Relaxed crystal structures

RhPSe (Pca21), no spin, relaxed in r2SCAN:
{"group": "Pca2_1", "cell": {"a": 5.82, "b": 5.879, "c": 5.797}, "sites": [["Rh", "4a", 0.9844, 0.2693, 0], ["Se", "4a", 0.6137, 0.8586, 0.6061], ["P", "4a", 0.3857, 0.6263, 0.3794]]}

AuSiP (P213), relaxed in r2SCAN:
{"group": "P2_13", "cell": {"a": 6.268}, "sites": [["Au", "4a", 0.6436, 0.6436, 0.6436], ["Si", "4a", 0.4308, 0.4308, 0.4308], ["P", "4a", 0.8662, 0.8662, 0.8662]]}

ZnTlP (P213), relaxed in r2SCAN:
{"group": "P2_13", "cell": {"a": 6.528}, "sites": [["Tl", "4a", 0.1003, 0.1003, 0.1003], ["Zn", "4a", 0.3763, 0.3763, 0.3763], ["P", "4a", 0.8358, 0.8358, 0.8358]]}
